Relaxed structures from a DFT study of the Ga vacancy at the threading edge (a-type) dislocation in GaN (P63mc)

They can include metastable forms and reference structures, such as a clean host or a free molecule. Learned potentials proposed many of the starting structures, and made any amorphous part.

The defect in the dipole's cell (Ga339N340, charge -1), relaxed in r2SCAN:
679
Lattice="27.1054 0 -0.0001 1.511 27.6512 -0.0001 0 0 10.3674" pbc="T T T"
Ga 16.187 1.615 0.001
Ga 19.518 1.555 0
Ga 26.241 1.743 -0.001
Ga 12.821 1.767 0.002
Ga 2.551 1.925 0
Ga 9.429 1.942 0.002
Ga 17.88 4.295 0
Ga 21.161 4.279 -0.001
Ga 14.591 4.389 -0.001
Ga 4.121 4.729 0.002
Ga 7.868 4.752 0.004
Ga 19.522 7.014 0.001
Ga 22.721 7.033 -0.001
Ga 16.333 7.081 0.001
Ga 13.168 7.219 -0.001
Ga 10.045 7.407 0
Ga 17.975 9.812 0.005
Ga 21.076 9.771 0.003
Ga 24.169 9.847 0.001
Ga 14.915 9.957 0.006
Ga 27.197 10.045 0.001
Ga 11.9 10.143 0.005
Ga 8.973 10.424 0
Ga 19.522 12.545 0.004
Ga 22.583 12.559 -0.001
Ga 16.507 12.711 0.008
Ga 13.512 12.913 0.006
Ga 10.535 13.136 0.005
Ga 4.453 13.272 0.001
Ga 7.519 13.294 0.003
Ga 18.073 15.444 0.018
Ga 15.1 15.684 0.008
Ga 12.096 15.876 0.008
Ga 2.891 15.979 0.001
Ga 9.056 16.023 0.006
Ga 5.971 16.062 0.003
Ga 16.769 18.438 0.017
Ga 13.732 18.616 0.011
Ga 4.37 18.798 0.002
Ga 7.511 18.819 0.004
Ga 10.641 18.753 0.007
Ga 23.123 21.116 0.018
Ga 15.632 21.283 0.017
Ga 12.368 21.446 0.006
Ga 9.128 21.54 0.003
Ga 5.885 21.554 0.001
Ga 17.553 23.88 0.011
Ga 14.166 24.068 0.003
Ga 10.819 24.22 0.002
Ga 7.506 24.277 0
Ga 19.342 26.496 0
Ga 15.949 26.655 0.005
Ga 26.123 26.651 0
Ga 2.431 26.83 -0.001
Ga 12.561 26.831 0.003
Ga 5.83 26.983 -0.001
Ga 9.178 26.984 0.001
Ga 19.679 18.13 0.051
Ga 18.953 21.088 0.09
N 17.978 9.817 1.95
N 21.08 9.773 1.947
N 24.176 9.849 1.944
N 27.213 10.054 1.944
N 3.037 10.379 1.926
N 8.945 10.427 1.929
N 5.99 10.655 1.904
N 19.529 12.551 1.939
N 22.583 12.561 1.933
N 16.519 12.733 1.95
N 25.582 12.778 1.937
N 1.436 13.072 1.937
N 10.539 13.147 1.944
N 4.439 13.299 1.932
N 7.529 13.322 1.934
N 21.05 15.235 1.906
N 18.091 15.482 1.949
N 24.014 15.476 1.921
N 26.967 15.79 1.935
N 12.103 15.892 1.949
N 2.882 15.996 1.939
N 9.065 16.039 1.946
N 5.971 16.075 1.943
N 22.446 18.111 1.89
N 16.767 18.465 1.948
N 25.327 18.497 1.921
N 1.26 18.696 1.938
N 4.373 18.802 1.946
N 7.514 18.822 1.95
N 26.453 21.311 1.947
N 19.521 1.536 1.965
N 16.189 1.595 1.967
N 22.857 1.574 1.964
N 12.816 1.75 1.968
N 26.243 1.714 1.965
N 2.555 1.9 1.968
N 9.421 1.923 1.97
N 5.992 2.081 1.976
N 17.88 4.282 1.962
N 21.165 4.265 1.961
N 24.474 4.332 1.961
N 14.583 4.378 1.965
N 0.729 4.487 1.965
N 11.241 4.54 1.968
N 4.166 4.703 1.974
N 7.817 4.727 1.976
N 19.524 7.009 1.956
N 22.736 7.027 1.955
N 16.321 7.079 1.958
N 25.959 7.139 1.955
N 13.121 7.223 1.96
N 2.094 7.358 1.954
N 9.893 7.42 1.958
N 5.213 7.798 1.955
N 6.782 7.811 1.956
N 14.911 9.971 1.953
N 11.881 10.157 1.951
N 13.518 12.932 1.951
N 15.107 15.707 1.951
N 19.746 18.231 1.953
N 13.729 18.627 1.952
N 10.644 18.76 1.951
N 18.858 21.132 1.977
N 23.097 21.056 1.965
N 15.601 21.281 1.965
N 12.358 21.44 1.959
N 2.63 21.47 1.952
N 5.885 21.544 1.955
N 9.125 21.532 1.957
N 21.03 23.673 1.972
N 24.504 23.848 1.963
N 17.528 23.891 1.971
N 14.154 24.053 1.965
N 27.924 24.057 1.958
N 4.183 24.21 1.96
N 10.816 24.203 1.964
N 7.504 24.26 1.962
N 19.349 26.475 1.97
N 22.71 26.467 1.968
N 15.942 26.642 1.968
N 26.121 26.614 1.964
N 2.429 26.798 1.963
N 12.558 26.81 1.967
N 5.825 26.957 1.967
N 9.179 26.961 1.969
Ga 21.642 19.75 2.489
Ga 17.847 0.677 2.593
Ga 21.19 0.671 2.591
Ga 14.472 0.825 2.595
Ga 24.574 0.805 2.591
Ga 0.88 0.986 2.593
Ga 11.087 0.998 2.596
Ga 4.304 1.161 2.592
Ga 7.681 1.165 2.593
Ga 16.215 3.441 2.594
Ga 19.519 3.382 2.593
Ga 22.83 3.419 2.592
Ga 12.88 3.589 2.595
Ga 26.182 3.554 2.593
Ga 2.481 3.742 2.597
Ga 9.499 3.767 2.599
Ga 5.995 3.961 2.599
Ga 17.907 6.125 2.595
Ga 21.135 6.106 2.594
Ga 14.684 6.222 2.595
Ga 24.375 6.172 2.593
Ga 0.53 6.325 2.592
Ga 11.45 6.383 2.595
Ga 3.82 6.529 2.593
Ga 8.177 6.555 2.597
Ga 19.519 8.849 2.597
Ga 16.402 8.923 2.599
Ga 22.652 8.865 2.596
Ga 25.762 8.976 2.596
Ga 13.329 9.07 2.6
Ga 1.702 9.187 2.597
Ga 10.296 9.256 2.601
Ga 4.613 9.556 2.592
Ga 7.381 9.576 2.593
Ga 21.059 11.603 2.594
Ga 17.98 11.653 2.599
Ga 24.139 11.681 2.593
Ga 14.959 11.822 2.599
Ga 27.153 11.9 2.591
Ga 11.957 12.013 2.597
Ga 3.008 12.203 2.593
Ga 8.98 12.251 2.596
Ga 5.991 12.413 2.594
Ga 19.511 14.37 2.594
Ga 22.586 14.375 2.587
Ga 16.536 14.585 2.597
Ga 25.576 14.614 2.584
Ga 13.551 14.788 2.597
Ga 1.431 14.907 2.589
Ga 10.545 14.983 2.597
Ga 4.445 15.106 2.594
Ga 7.513 15.129 2.596
Ga 21.029 17.014 2.566
Ga 23.983 17.297 2.575
Ga 18.192 17.356 2.587
Ga 15.205 17.563 2.599
Ga 26.905 17.63 2.584
Ga 12.154 17.733 2.596
Ga 2.843 17.821 2.59
Ga 5.95 17.898 2.593
Ga 9.068 17.865 2.595
Ga 17.226 20.283 2.571
Ga 24.888 20.29 2.558
Ga 13.944 20.459 2.587
Ga 28.144 20.515 2.578
Ga 4.28 20.629 2.587
Ga 10.723 20.591 2.591
Ga 7.506 20.652 2.591
Ga 19.197 22.879 2.589
Ga 22.812 22.897 2.587
Ga 15.802 23.105 2.586
Ga 26.269 23.135 2.582
Ga 2.538 23.3 2.586
Ga 12.455 23.272 2.59
Ga 5.857 23.378 2.589
Ga 9.151 23.367 2.591
Ga 21.024 25.552 2.589
Ga 17.605 25.711 2.593
Ga 24.443 25.696 2.585
Ga 14.217 25.885 2.593
Ga 27.865 25.891 2.588
Ga 10.843 26.044 2.592
Ga 4.157 26.05 2.59
Ga 7.505 26.103 2.591
N 21.675 19.901 4.436
N 17.911 6.13 4.549
N 21.129 6.113 4.547
N 14.709 6.222 4.549
N 24.351 6.178 4.546
N 0.45 6.318 4.542
N 11.534 6.369 4.546
N 3.564 6.488 4.524
N 8.439 6.512 4.526
N 19.517 8.842 4.541
N 16.403 8.91 4.543
N 22.647 8.859 4.539
N 13.344 9.05 4.542
N 25.746 8.965 4.536
N 1.665 9.166 4.533
N 10.337 9.23 4.538
N 4.542 9.541 4.505
N 7.457 9.56 4.506
N 17.97 11.633 4.538
N 21.059 11.59 4.533
N 24.146 11.667 4.531
N 14.945 11.792 4.54
N 27.16 11.881 4.532
N 11.95 11.988 4.542
N 3.006 12.195 4.524
N 8.984 12.242 4.529
N 5.992 12.376 4.515
N 19.504 14.346 4.526
N 22.592 14.359 4.517
N 16.505 14.536 4.536
N 25.588 14.597 4.522
N 13.531 14.759 4.542
N 1.441 14.892 4.529
N 10.532 14.967 4.539
N 4.453 15.088 4.529
N 7.504 15.111 4.532
N 21.044 17 4.486
N 18.098 17.249 4.514
N 23.983 17.288 4.498
N 15.172 17.53 4.545
N 26.907 17.613 4.527
N 12.136 17.718 4.544
N 2.846 17.81 4.534
N 5.947 17.891 4.538
N 9.057 17.855 4.541
N 17.15 20.261 4.54
N 24.893 20.3 4.515
N 13.924 20.459 4.55
N 28.148 20.521 4.537
N 4.279 20.636 4.544
N 10.713 20.594 4.549
N 7.501 20.658 4.547
N 26.273 23.165 4.55
N 2.54 23.326 4.55
N 17.844 0.706 4.56
N 21.194 0.702 4.558
N 24.579 0.843 4.555
N 14.47 0.855 4.559
N 0.882 1.02 4.557
N 11.085 1.027 4.561
N 4.31 1.197 4.563
N 7.675 1.2 4.564
N 19.518 3.4 4.554
N 22.829 3.441 4.554
N 16.215 3.46 4.556
N 12.887 3.606 4.557
N 26.176 3.577 4.554
N 2.469 3.759 4.562
N 9.512 3.779 4.564
N 5.995 4.022 4.575
N 19.219 22.969 4.564
N 22.832 22.953 4.559
N 15.796 23.136 4.559
N 12.447 23.295 4.556
N 5.856 23.398 4.551
N 9.146 23.385 4.553
N 21.029 25.591 4.566
N 17.605 25.749 4.562
N 24.454 25.744 4.553
N 14.211 25.919 4.559
N 27.871 25.929 4.553
N 4.162 26.083 4.556
N 7.503 26.128 4.556
N 10.835 26.074 4.559
N 20.306 19.87 4.987
Ga 4.887 7.715 5.087
Ga 7.114 7.734 5.091
Ga 22.402 18.133 5.139
Ga 18.879 21.112 5.116
Ga 23.156 21.106 5.131
Ga 16.187 1.615 5.185
Ga 19.518 1.555 5.183
Ga 22.856 1.599 5.183
Ga 26.241 1.744 5.182
Ga 12.82 1.768 5.186
Ga 2.551 1.925 5.183
Ga 9.428 1.943 5.185
Ga 5.994 2.114 5.182
Ga 17.88 4.295 5.184
Ga 21.161 4.28 5.183
Ga 24.465 4.349 5.181
Ga 14.591 4.389 5.183
Ga 0.709 4.502 5.179
Ga 11.263 4.548 5.181
Ga 4.121 4.73 5.185
Ga 7.868 4.752 5.188
Ga 19.522 7.015 5.185
Ga 22.721 7.033 5.183
Ga 16.334 7.081 5.185
Ga 25.913 7.142 5.181
Ga 13.168 7.218 5.183
Ga 1.947 7.35 5.181
Ga 10.045 7.407 5.184
Ga 17.975 9.812 5.189
Ga 21.076 9.772 5.186
Ga 24.168 9.847 5.186
Ga 14.915 9.957 5.188
Ga 27.196 10.046 5.184
Ga 11.9 10.143 5.188
Ga 3.014 10.378 5.18
Ga 8.972 10.424 5.183
Ga 5.992 10.579 5.17
Ga 19.522 12.547 5.189
Ga 22.582 12.56 5.185
Ga 16.505 12.709 5.188
Ga 25.588 12.768 5.18
Ga 13.511 12.913 5.188
Ga 1.444 13.062 5.181
Ga 10.534 13.136 5.188
Ga 4.453 13.272 5.184
Ga 7.519 13.294 5.186
Ga 21.043 15.255 5.188
Ga 18.064 15.443 5.185
Ga 24.011 15.469 5.173
Ga 15.098 15.684 5.189
Ga 26.973 15.773 5.178
Ga 12.095 15.876 5.19
Ga 2.891 15.979 5.184
Ga 9.055 16.023 5.189
Ga 5.97 16.062 5.186
Ga 19.654 18.096 5.188
Ga 16.767 18.439 5.19
Ga 25.307 18.484 5.174
Ga 13.728 18.617 5.189
Ga 1.253 18.687 5.181
Ga 4.37 18.798 5.184
Ga 7.511 18.819 5.187
Ga 10.64 18.753 5.189
Ga 15.613 21.283 5.176
Ga 26.456 21.324 5.164
Ga 12.362 21.446 5.184
Ga 2.63 21.483 5.177
Ga 9.126 21.54 5.185
Ga 5.885 21.554 5.182
Ga 21.011 23.703 5.192
Ga 17.543 23.895 5.191
Ga 24.51 23.898 5.183
Ga 14.162 24.071 5.185
Ga 27.925 24.089 5.18
Ga 4.186 24.234 5.181
Ga 10.818 24.221 5.185
Ga 7.506 24.278 5.184
Ga 19.342 26.496 5.183
Ga 22.709 26.494 5.181
Ga 15.946 26.66 5.187
Ga 26.123 26.652 5.181
Ga 2.431 26.83 5.182
Ga 12.56 26.833 5.186
Ga 5.83 26.984 5.183
Ga 9.178 26.985 5.184
N 19.52 1.536 7.148
N 22.856 1.575 7.148
N 26.246 1.72 7.148
N 17.88 4.282 7.146
N 21.165 4.265 7.145
N 24.474 4.333 7.145
N 14.584 4.377 7.148
N 0.73 4.49 7.148
N 19.524 7.01 7.14
N 22.736 7.028 7.139
N 16.322 7.079 7.142
N 25.958 7.141 7.139
N 13.12 7.22 7.144
N 2.094 7.359 7.138
N 9.892 7.419 7.141
N 5.213 7.798 7.138
N 6.782 7.81 7.14
N 17.979 9.818 7.134
N 21.08 9.776 7.13
N 24.174 9.854 7.129
N 14.908 9.963 7.136
N 27.213 10.053 7.127
N 11.88 10.155 7.134
N 3.037 10.378 7.11
N 8.944 10.425 7.113
N 5.989 10.654 7.088
N 19.53 12.559 7.123
N 22.578 12.574 7.118
N 16.508 12.712 7.13
N 25.584 12.775 7.12
N 13.514 12.926 7.134
N 1.437 13.07 7.12
N 10.536 13.145 7.127
N 4.439 13.298 7.116
N 7.529 13.32 7.118
N 21.043 15.286 7.104
N 18.051 15.434 7.122
N 24.022 15.471 7.103
N 15.092 15.695 7.134
N 26.972 15.785 7.119
N 12.095 15.889 7.132
N 2.885 15.994 7.123
N 9.062 16.038 7.129
N 5.971 16.073 7.126
N 19.565 18.08 7.109
N 22.477 18.143 7.051
N 16.709 18.45 7.134
N 25.355 18.503 7.111
N 13.697 18.629 7.133
N 1.276 18.697 7.122
N 4.378 18.802 7.129
N 7.512 18.823 7.133
N 10.631 18.761 7.134
N 18.584 21.168 7.083
N 23.449 21.172 7.068
N 15.509 21.301 7.134
N 26.557 21.336 7.12
N 12.328 21.447 7.139
N 2.662 21.478 7.132
N 5.893 21.547 7.137
N 9.118 21.535 7.14
N 24.541 23.894 7.147
N 14.143 24.062 7.147
N 27.941 24.073 7.141
N 4.189 24.215 7.143
N 10.812 24.208 7.147
N 7.505 24.263 7.146
N 26.131 26.63 7.147
N 2.434 26.805 7.147
N 16.19 1.594 7.151
N 12.816 1.75 7.151
N 2.556 1.903 7.151
N 9.421 1.925 7.154
N 5.992 2.083 7.159
N 11.24 4.54 7.152
N 4.166 4.704 7.157
N 7.817 4.728 7.16
N 21.033 23.648 7.164
N 17.517 23.891 7.155
N 19.349 26.469 7.154
N 22.711 26.466 7.152
N 15.941 26.641 7.152
N 12.555 26.814 7.15
N 5.826 26.96 7.151
N 9.179 26.964 7.152
Ga 19.922 19.935 7.58
Ga 23.994 17.295 7.743
Ga 22.137 19.96 7.693
Ga 17.848 0.674 7.776
Ga 21.188 0.671 7.775
Ga 14.472 0.825 7.779
Ga 24.578 0.815 7.775
Ga 0.882 0.991 7.777
Ga 11.086 1 7.78
Ga 4.305 1.163 7.775
Ga 7.681 1.167 7.777
Ga 16.215 3.44 7.778
Ga 19.518 3.381 7.777
Ga 22.829 3.42 7.776
Ga 12.88 3.589 7.779
Ga 26.184 3.558 7.776
Ga 2.482 3.744 7.781
Ga 9.499 3.768 7.783
Ga 5.995 3.962 7.783
Ga 17.907 6.125 7.779
Ga 21.135 6.107 7.778
Ga 14.685 6.221 7.779
Ga 24.375 6.173 7.776
Ga 0.53 6.327 7.775
Ga 11.45 6.382 7.778
Ga 3.82 6.529 7.777
Ga 8.176 6.555 7.78
Ga 19.52 8.85 7.781
Ga 16.402 8.922 7.783
Ga 22.651 8.867 7.779
Ga 25.76 8.978 7.78
Ga 13.326 9.066 7.784
Ga 1.702 9.186 7.781
Ga 10.295 9.254 7.784
Ga 4.613 9.556 7.776
Ga 7.381 9.575 7.777
Ga 21.059 11.607 7.778
Ga 17.981 11.654 7.782
Ga 24.134 11.687 7.776
Ga 14.951 11.81 7.784
Ga 27.153 11.898 7.775
Ga 11.953 12.009 7.781
Ga 3.009 12.201 7.776
Ga 8.978 12.249 7.78
Ga 5.991 12.412 7.778
Ga 19.512 14.382 7.776
Ga 22.576 14.394 7.769
Ga 16.509 14.55 7.784
Ga 25.579 14.61 7.768
Ga 13.537 14.78 7.781
Ga 1.435 14.903 7.773
Ga 10.539 14.98 7.781
Ga 4.446 15.104 7.778
Ga 7.511 15.127 7.78
Ga 21.031 17.094 7.755
Ga 18.065 17.253 7.805
Ga 15.152 17.548 7.781
Ga 26.923 17.623 7.768
Ga 12.132 17.729 7.781
Ga 2.852 17.818 7.774
Ga 5.952 17.896 7.777
Ga 9.061 17.863 7.78
Ga 17.018 20.277 7.788
Ga 25.048 20.318 7.762
Ga 13.886 20.461 7.777
Ga 28.198 20.52 7.766
Ga 4.295 20.63 7.772
Ga 10.706 20.592 7.776
Ga 7.506 20.653 7.775
Ga 19.156 22.886 7.782
Ga 22.877 22.916 7.759
Ga 15.778 23.115 7.772
Ga 26.294 23.15 7.761
Ga 2.547 23.306 7.768
Ga 12.446 23.277 7.774
Ga 5.86 23.38 7.773
Ga 9.149 23.369 7.775
Ga 21.025 25.543 7.771
Ga 17.602 25.714 7.78
Ga 24.457 25.721 7.773
Ga 14.212 25.891 7.778
Ga 27.872 25.902 7.773
Ga 10.841 26.047 7.776
Ga 4.16 26.054 7.774
Ga 7.505 26.105 7.775
N 17.844 0.705 9.743
N 21.194 0.702 9.742
N 24.579 0.842 9.74
N 14.471 0.852 9.743
N 0.882 1.02 9.742
N 11.086 1.026 9.745
N 4.31 1.197 9.747
N 7.675 1.2 9.748
N 19.518 3.4 9.738
N 22.829 3.441 9.737
N 16.215 3.459 9.739
N 12.887 3.604 9.741
N 26.176 3.577 9.738
N 2.469 3.759 9.746
N 9.512 3.779 9.748
N 17.911 6.13 9.732
N 21.129 6.113 9.731
N 14.708 6.221 9.732
N 24.351 6.178 9.729
N 0.451 6.318 9.726
N 11.535 6.369 9.73
N 3.564 6.488 9.707
N 8.439 6.512 9.71
N 19.517 8.842 9.725
N 16.403 8.91 9.726
N 22.647 8.859 9.723
N 25.747 8.964 9.72
N 13.344 9.05 9.726
N 1.666 9.165 9.717
N 10.337 9.23 9.722
N 4.542 9.54 9.689
N 7.457 9.56 9.69
N 17.969 11.632 9.721
N 21.059 11.589 9.717
N 24.146 11.666 9.713
N 14.946 11.793 9.726
N 27.161 11.88 9.716
N 11.95 11.988 9.726
N 3.006 12.195 9.709
N 8.985 12.242 9.713
N 5.992 12.376 9.699
N 19.5 14.342 9.706
N 22.595 14.357 9.697
N 16.509 14.539 9.725
N 25.592 14.593 9.707
N 13.531 14.758 9.727
N 1.442 14.892 9.713
N 10.533 14.967 9.723
N 4.453 15.088 9.714
N 7.505 15.111 9.716
N 21.037 17.001 9.666
N 18.114 17.256 9.733
N 23.987 17.278 9.674
N 15.174 17.529 9.727
N 26.908 17.613 9.71
N 12.138 17.718 9.729
N 2.847 17.81 9.719
N 5.947 17.891 9.723
N 9.057 17.855 9.726
N 20.257 19.847 9.688
N 21.804 19.843 9.721
N 17.177 20.259 9.745
N 24.886 20.308 9.731
N 13.933 20.459 9.74
N 28.148 20.523 9.729
N 4.279 20.636 9.73
N 10.716 20.595 9.735
N 7.502 20.658 9.732
N 19.228 22.94 9.745
N 22.838 22.945 9.736
N 15.799 23.131 9.741
N 26.276 23.164 9.731
N 2.541 23.325 9.734
N 12.449 23.293 9.74
N 5.857 23.397 9.735
N 9.147 23.385 9.737
N 21.03 25.593 9.746
N 17.608 25.74 9.746
N 24.454 25.744 9.742
N 14.212 25.917 9.743
N 27.871 25.93 9.738
N 4.163 26.083 9.74
N 7.503 26.128 9.741
N 10.836 26.074 9.743
N 5.995 4.022 9.759
Ga 4.887 7.715 10.271
Ga 7.114 7.734 10.275
Ga 22.409 18.091 10.346
Ga 22.856 1.599 10.366
Ga 5.994 2.114 10.366
Ga 24.465 4.349 10.365
Ga 0.709 4.502 10.363
Ga 11.263 4.547 10.365
Ga 25.913 7.142 10.364
Ga 1.947 7.349 10.364
Ga 3.014 10.378 10.364
Ga 5.992 10.579 10.354
Ga 25.589 12.765 10.364
Ga 1.444 13.062 10.365
Ga 21.041 15.252 10.354
Ga 24.015 15.464 10.355
Ga 26.973 15.773 10.362
Ga 25.304 18.479 10.355
Ga 1.253 18.686 10.365
Ga 26.452 21.326 10.361
Ga 2.629 21.484 10.365
Ga 21.012 23.708 10.362
Ga 24.51 23.893 10.362
Ga 27.924 24.087 10.363
Ga 4.186 24.233 10.365
Ga 22.709 26.494 10.365
